Relaxed structures: Fddd TiSi2(111) on I4/mmm Sr2TiO4(001)

4 cells of TiSi2(111) on 6 of Sr2TiO4(001), with [2-1-1] along [010]; the film is strained by +2.5% and −2.0% in the plane and +0.4% along its normal. The learned potential PET-MAD placed the film on the substrate, for up to three pairs of terminations. DFT then relaxed up to 6 Å on each side of the interface, with the rest of the substrate held and the rest of the film rigid, and the same atoms of each slab alone.

The interface (72 O, 64 Si, 36 Sr and 50 Ti atoms), relaxed in r2SCAN+rVV10:
222
Lattice="7.7626 0 0 0 11.6439 0 0 0 46.08" pbc="T T F"
O 3.874 -0.001 6.709
O 7.756 -0.001 6.709
O 3.874 3.88 6.709
O 7.756 3.88 6.709
O 3.874 7.762 6.709
O 7.756 7.762 6.709
Sr 1.946 1.946 6.875
Sr 5.827 1.946 6.875
Sr 1.946 5.828 6.875
Sr 5.827 5.828 6.875
Sr 1.946 9.709 6.875
Sr 5.827 9.709 6.875
Ti 0.002 0.004 8.649
Ti 3.884 0.004 8.649
Ti 0.002 3.885 8.649
Ti 3.884 3.885 8.649
Ti 0.002 7.767 8.649
Ti 3.884 7.767 8.649
O 1.937 0.001 8.662
O 5.819 0.001 8.662
O 3.878 1.942 8.661
O 7.76 1.942 8.661
O 1.937 3.882 8.662
O 5.819 3.882 8.662
O 3.878 5.823 8.661
O 7.76 5.823 8.661
O 1.937 7.764 8.662
O 5.819 7.764 8.662
O 3.878 9.704 8.661
O 7.76 9.704 8.661
Sr 1.942 1.944 10.507
Sr 5.824 1.944 10.507
Sr 1.942 5.825 10.507
Sr 5.824 5.825 10.507
Sr 1.942 9.706 10.507
Sr 5.824 9.706 10.507
O 3.876 0.001 10.662
O 7.758 0.001 10.662
O 3.876 3.882 10.662
O 7.758 3.882 10.662
O 3.876 7.764 10.662
O 7.758 7.764 10.662
O 1.941 1.941 12.975
O 5.822 1.941 12.975
O 1.941 5.822 12.975
O 5.822 5.822 12.975
O 1.941 9.703 12.975
O 5.822 9.703 12.975
Sr 0 0 13.134
Sr 3.881 0 13.134
Sr 0 3.881 13.134
Sr 3.881 3.881 13.134
Sr 0 7.763 13.134
Sr 3.881 7.763 13.134
O 1.941 0 14.964
O 5.822 0 14.964
O 0 1.941 14.964
Ti 1.941 1.941 14.964
O 3.881 1.941 14.964
Ti 5.822 1.941 14.964
O 1.941 3.881 14.964
O 5.822 3.881 14.964
O 0 5.822 14.964
Ti 1.941 5.822 14.964
O 3.881 5.822 14.964
Ti 5.822 5.822 14.964
O 1.941 7.763 14.964
O 5.822 7.763 14.964
O 0 9.703 14.964
Ti 1.941 9.703 14.964
O 3.881 9.703 14.964
Ti 5.822 9.703 14.964
Sr 0 0 16.795
Sr 3.881 0 16.795
Sr 0 3.881 16.795
Sr 3.881 3.881 16.795
Sr 0 7.763 16.795
Sr 3.881 7.763 16.795
O 1.941 1.941 16.954
O 5.822 1.941 16.954
O 1.941 5.822 16.954
O 5.822 5.822 16.954
O 1.941 9.703 16.954
O 5.822 9.703 16.954
O 7.749 3.801 19.216
O 3.896 3.856 19.232
O 0.001 7.846 19.226
O 3.865 7.829 19.261
O 0.007 11.64 19.297
O 3.838 11.639 19.321
Sr 1.941 2.029 19.429
Sr 5.816 2.033 19.434
Sr 1.92 5.782 19.42
Sr 5.846 5.776 19.423
Sr 1.892 9.658 19.433
Sr 5.866 9.655 19.427
Ti 3.882 7.769 21.133
Ti 3.865 0.001 21.18
Ti 7.753 0.005 21.162
O 1.944 3.882 21.191
O 5.823 3.881 21.243
O 7.76 5.822 21.156
O 3.889 5.871 21.248
O 5.791 7.775 21.242
O 3.883 1.906 21.343
O 7.754 1.899 21.32
Ti 0.005 3.899 21.28
Ti 3.889 3.893 21.309
Ti 0.006 7.741 21.297
O 1.964 7.765 21.278
O 0.007 9.736 21.285
O 3.863 9.715 21.316
O 5.807 11.64 21.324
O 1.923 0.005 21.395
O 0.037 3.899 23.115
O 3.841 3.959 23.132
O 7.726 7.732 23.112
Sr 5.835 9.67 23.087
Sr 1.918 2.018 23.163
Sr 5.863 1.992 23.181
Sr 1.984 5.804 23.155
Sr 5.845 5.835 23.19
Sr 1.895 9.664 23.175
O 3.887 7.848 23.429
O 3.86 11.545 23.52
O 7.637 11.57 23.509
Si 3.975 8.061 25.155
Si 7.675 11.307 25.211
Si 3.917 11.51 25.246
Si 3.948 2.282 25.738
Si 0.077 5.227 25.674
Si 0.137 2.882 26.131
Si 0.123 8.938 26.104
Si 3.992 5.897 26.209
Ti 1.734 1.035 26.511
Ti 5.627 4.046 26.548
Ti 1.726 6.989 26.517
Ti 5.525 9.829 26.45
Ti 6.246 1.149 27.238
Ti 2.426 9.911 27.159
Ti 2.388 4.074 27.29
Ti 6.287 6.978 27.278
Si 3.958 7.947 27.771
Si 0.074 10.816 27.757
Si 3.899 2.073 27.979
Si 0.061 5.043 27.964
Si 4.689 10.9 28.531
Si 0.795 2.139 28.595
Si 4.69 5.059 28.645
Si 0.808 7.986 28.617
Si 2.401 0.191 28.91
Si 6.293 3.132 28.931
Si 2.425 6.08 28.935
Si 6.276 8.973 28.909
Si 7.02 0.278 29.832
Si 3.139 9.032 29.846
Si 3.141 3.225 29.9
Si 7.013 6.135 29.913
Ti 4.677 1.196 30.203
Ti 0.801 4.123 30.206
Ti 4.679 7.059 30.194
Ti 0.796 9.955 30.199
Ti 1.545 1.284 31.119
Ti 5.426 4.195 31.119
Ti 1.545 7.106 31.119
Ti 5.426 10.017 31.119
Si 6.976 2.222 31.449
Si 3.095 5.133 31.449
Si 6.976 8.044 31.449
Si 3.095 10.955 31.449
Si 3.854 2.245 32.367
Si 7.735 5.156 32.367
Si 3.854 8.067 32.367
Si 7.735 10.978 32.367
Si 5.441 0.362 32.677
Si 1.56 3.273 32.677
Si 5.441 6.184 32.677
Si 1.56 9.095 32.677
Si 2.319 0.381 33.59
Si 6.201 3.292 33.59
Si 2.319 6.203 33.59
Si 6.201 9.114 33.59
Ti 7.75 1.324 33.925
Ti 3.868 4.235 33.925
Ti 7.75 7.146 33.925
Ti 3.868 10.057 33.925
Ti 4.609 1.391 34.822
Ti 0.728 4.302 34.822
Ti 4.609 7.213 34.822
Ti 0.728 10.124 34.822
Si 2.265 2.279 35.139
Si 6.146 5.19 35.139
Si 2.265 8.101 35.139
Si 6.146 11.012 35.139
Si 6.899 2.377 36.097
Si 3.018 5.288 36.097
Si 6.899 8.199 36.097
Si 3.018 11.11 36.097
Si 0.719 0.476 36.406
Si 4.6 3.387 36.406
Si 0.719 6.298 36.406
Si 4.6 9.209 36.406
Si 5.379 0.524 37.105
Si 1.497 3.435 37.105
Si 5.379 6.346 37.105
Si 1.497 9.257 37.105
Ti 3.012 1.443 37.74
Ti 6.893 4.354 37.74
Ti 3.012 7.265 37.74
Ti 6.893 10.176 37.74
Ti 7.585 1.52 38.525
Ti 3.703 4.431 38.525
Ti 7.585 7.342 38.525
Ti 3.703 10.253 38.525
Si 5.295 2.587 38.888
Si 1.414 5.498 38.888
Si 5.295 8.409 38.888
Si 1.414 11.32 38.888
Si 5.417 0.263 39.428
Si 1.536 3.174 39.428
Si 5.417 6.085 39.428
Si 1.536 8.996 39.428

The strained slab of Fddd TiSi2(111) alone (64 Si and 32 Ti atoms), relaxed in r2SCAN+rVV10:
96
Lattice="7.7626 0 0 0 11.6439 0 0 0 26.88" pbc="T T F"
Si 3.84 2.363 6.461
Si 7.721 5.274 6.461
Si 3.84 8.185 6.461
Si 7.721 11.096 6.461
Si 3.975 0.051 7.074
Si 0.094 2.962 7.074
Si 3.975 5.873 7.074
Si 0.094 8.784 7.074
Ti 1.671 1.104 7.394
Ti 5.553 4.015 7.394
Ti 1.671 6.926 7.394
Ti 5.553 9.837 7.394
Ti 6.244 1.166 8.204
Ti 2.363 4.077 8.204
Ti 6.244 6.988 8.204
Ti 2.363 9.899 8.204
Si 3.926 2.139 8.799
Si 0.045 5.05 8.799
Si 3.926 7.961 8.799
Si 0.045 10.872 8.799
Si 0.779 2.149 9.529
Si 4.661 5.06 9.529
Si 0.779 7.971 9.529
Si 4.661 10.882 9.529
Si 2.397 0.248 9.848
Si 6.278 3.159 9.848
Si 2.397 6.07 9.848
Si 6.278 8.981 9.848
Si 6.993 0.311 10.806
Si 3.112 3.222 10.806
Si 6.993 6.133 10.806
Si 3.112 9.044 10.806
Ti 4.657 1.228 11.108
Ti 0.775 4.139 11.108
Ti 4.657 7.05 11.108
Ti 0.775 9.961 11.108
Ti 1.526 1.294 12.037
Ti 5.407 4.205 12.037
Ti 1.526 7.116 12.037
Ti 5.407 10.027 12.037
Si 6.957 2.232 12.367
Si 3.076 5.143 12.367
Si 6.957 8.054 12.367
Si 3.076 10.965 12.367
Si 3.835 2.255 13.285
Si 7.717 5.166 13.285
Si 3.835 8.077 13.285
Si 7.717 10.988 13.285
Si 5.422 0.372 13.595
Si 1.541 3.283 13.595
Si 5.422 6.194 13.595
Si 1.541 9.105 13.595
Si 2.301 0.392 14.508
Si 6.182 3.303 14.508
Si 2.301 6.214 14.508
Si 6.182 9.125 14.508
Ti 7.731 1.335 14.843
Ti 3.85 4.246 14.843
Ti 7.731 7.157 14.843
Ti 3.85 10.068 14.843
Ti 4.59 1.402 15.741
Ti 0.709 4.313 15.741
Ti 4.59 7.224 15.741
Ti 0.709 10.135 15.741
Si 2.246 2.289 16.057
Si 6.127 5.2 16.057
Si 2.246 8.111 16.057
Si 6.127 11.022 16.057
Si 6.88 2.388 17.015
Si 2.999 5.299 17.015
Si 6.88 8.21 17.015
Si 2.999 11.121 17.015
Si 0.7 0.487 17.324
Si 4.581 3.398 17.324
Si 0.7 6.309 17.324
Si 4.581 9.22 17.324
Si 5.36 0.534 18.023
Si 1.479 3.446 18.023
Si 5.36 6.357 18.023
Si 1.479 9.267 18.023
Ti 2.993 1.453 18.659
Ti 6.874 4.364 18.659
Ti 2.993 7.275 18.659
Ti 6.874 10.186 18.659
Ti 7.566 1.531 19.443
Ti 3.685 4.441 19.443
Ti 7.566 7.353 19.443
Ti 3.685 10.263 19.443
Si 5.277 2.598 19.806
Si 1.395 5.509 19.806
Si 5.277 8.419 19.806
Si 1.395 11.33 19.806
Si 5.399 0.274 20.346
Si 1.517 3.184 20.346
Si 5.399 6.095 20.346
Si 1.517 9.006 20.346
